Relaxed structures: Fm-3m NiO(100) on P4/nmm PbBrF(001)

2 cells of NiO(100) on 2 of PbBrF(001), with [011] along [110]; the film is strained by +0.7% and +0.5% in the plane and −0.1% along its normal. The learned potential PET-MAD placed the film on the substrate, for up to three pairs of terminations. DFT then relaxed up to 6 Å on each side of the interface, with the rest of the substrate held and the rest of the film rigid, and the same atoms of each slab alone.

The interface (12 Br, 12 F, 36 Ni, 36 O and 12 Pb atoms), relaxed in r2SCAN+rVV10:
108
Lattice="4.1742 4.1742 0 -4.1742 4.1742 0 0 0 53.76" pbc="T T F"
Br -2.083 4.18 6.623
Br 2.091 4.18 6.623
Pb -0.005 2.081 7.899
Pb -0.005 6.255 7.899
F 0.002 0.003 9.363
F -2.082 2.089 9.361
F 0.002 4.177 9.363
F -2.082 6.263 9.361
Pb -2.087 4.176 10.82
Pb 2.087 4.176 10.82
Br 0 2.087 12.031
Br 0 6.261 12.031
Br -2.087 4.174 14.292
Br 2.087 4.174 14.292
Pb 0 2.087 15.484
Pb 0 6.261 15.484
F 0 0 16.936
F -2.087 2.087 16.936
F 2.087 2.087 16.936
F 0 4.174 16.936
Pb -2.087 4.174 18.389
Pb 2.087 4.174 18.389
Br 0 2.087 19.581
Br 0 6.261 19.581
Br -2.087 4.174 21.841
Br 2.087 4.174 21.841
Pb -0.004 2.089 23.073
Pb -0.003 6.263 23.072
F -2.087 2.092 24.535
F 2.087 2.092 24.535
F -4.171 4.176 24.535
F 0.003 4.176 24.535
Pb -2.096 4.172 26.001
Pb 2.078 4.174 26.001
Br 0.011 2.096 27.305
Br 0.01 6.271 27.305
O -2.051 2.116 30.395
Ni 0.037 2.113 30.37
O -4.139 4.201 30.395
Ni -2.047 4.199 30.42
O 0.036 4.201 30.395
Ni 2.127 4.199 30.421
O -2.051 6.29 30.395
Ni 0.037 6.287 30.37
Ni 0.03 0.035 32.439
Ni -2.057 2.122 32.438
O 0.029 2.123 32.442
Ni 2.117 2.122 32.438
Ni 0.03 4.209 32.439
O 0.029 6.297 32.443
O -2.06 4.211 32.457
O 2.115 4.211 32.457
O 0.028 0.037 34.52
O -2.059 2.124 34.52
Ni 0.028 2.125 34.514
O 2.115 2.124 34.52
Ni -2.059 4.212 34.52
O 0.028 4.212 34.52
Ni 2.115 4.212 34.52
Ni 0.028 6.299 34.514
Ni 0.023 0.042 36.585
Ni -2.064 2.13 36.585
O 0.023 2.13 36.585
Ni 2.11 2.13 36.585
O -2.064 4.217 36.585
Ni 0.023 4.217 36.585
O 2.11 4.217 36.585
O 0.023 6.304 36.585
O 0.02 0.046 38.658
O -2.067 2.133 38.658
Ni 0.02 2.133 38.658
O 2.107 2.133 38.658
Ni -2.067 4.22 38.658
O 0.02 4.22 38.658
Ni 2.107 4.22 38.658
Ni 0.02 6.308 38.658
Ni 0.016 0.05 40.731
Ni -2.071 2.137 40.731
O 0.016 2.137 40.731
Ni 2.103 2.137 40.731
O -2.071 4.224 40.731
Ni 0.016 4.224 40.731
O 2.103 4.224 40.731
O 0.016 6.311 40.731
O 0.016 0.049 42.816
O -2.072 2.135 42.816
Ni 0.016 2.135 42.833
O 2.103 2.136 42.816
Ni -2.071 4.223 42.833
O 0.015 4.223 42.816
Ni 2.103 4.223 42.833
Ni 0.016 6.31 42.833
Ni 0.015 0.047 44.93
Ni -2.072 2.135 44.93
O 0.014 2.135 44.911
Ni 2.102 2.135 44.93
O -2.073 4.222 44.909
Ni 0.015 4.222 44.93
O 2.101 4.222 44.911
O 0.014 6.309 44.909
O 0.015 0.047 47.034
O -2.072 2.133 47.035
Ni 0.016 2.133 47.02
O 2.102 2.134 47.034
Ni -2.071 4.221 47.019
O 0.015 4.22 47.035
Ni 2.103 4.22 47.02
Ni 0.016 6.308 47.019

The strained slab of Fm-3m NiO(100) alone (36 Ni and 36 O atoms), relaxed in r2SCAN+rVV10:
72
Lattice="4.1742 4.1742 0 -4.1742 4.1742 0 0 0 30.24" pbc="T T F"
O -2.05 2.115 6.829
Ni 0.04 2.112 6.846
O -4.137 4.202 6.83
Ni -2.047 4.199 6.846
O 0.037 4.202 6.83
Ni 2.127 4.199 6.846
O -2.05 6.289 6.83
Ni 0.04 6.287 6.846
Ni 0.033 0.034 8.879
Ni -2.055 2.121 8.879
O 0.031 2.122 8.894
Ni 2.12 2.121 8.879
O -2.056 4.209 8.894
Ni 0.033 4.208 8.879
O 2.118 4.209 8.894
O 0.031 6.296 8.894
O 0.033 0.035 10.97
O -2.054 2.122 10.97
Ni 0.033 2.122 10.966
O 2.12 2.122 10.97
Ni -2.055 4.209 10.966
O 0.033 4.209 10.97
Ni 2.12 4.209 10.966
Ni 0.033 6.296 10.966
Ni 0.033 0.036 13.048
Ni -2.054 2.123 13.048
O 0.033 2.123 13.048
Ni 2.12 2.123 13.048
O -2.054 4.21 13.048
Ni 0.033 4.21 13.048
O 2.12 4.21 13.048
O 0.033 6.297 13.048
O 0.029 0.04 15.121
O -2.058 2.127 15.121
Ni 0.029 2.127 15.121
O 2.116 2.127 15.121
Ni -2.058 4.214 15.121
O 0.029 4.214 15.121
Ni 2.116 4.214 15.121
Ni 0.029 6.301 15.121
Ni 0.026 0.043 17.194
Ni -2.061 2.131 17.194
O 0.026 2.131 17.194
Ni 2.113 2.131 17.194
O -2.061 4.218 17.194
Ni 0.026 4.218 17.194
O 2.113 4.218 17.194
O 0.026 6.305 17.194
O 0.025 0.043 19.278
O -2.062 2.129 19.279
Ni 0.026 2.129 19.296
O 2.113 2.13 19.278
Ni -2.062 4.216 19.296
O 0.025 4.216 19.279
Ni 2.113 4.216 19.296
Ni 0.026 6.303 19.296
Ni 0.024 0.041 21.393
Ni -2.063 2.128 21.393
O 0.024 2.129 21.374
Ni 2.111 2.128 21.393
O -2.063 4.215 21.372
Ni 0.024 4.216 21.393
O 2.111 4.216 21.374
O 0.024 6.302 21.372
O 0.025 0.04 23.497
O -2.062 2.127 23.498
Ni 0.025 2.127 23.483
O 2.112 2.127 23.497
Ni -2.062 4.214 23.482
O 0.025 4.214 23.498
Ni 2.112 4.214 23.483
Ni 0.026 6.301 23.482
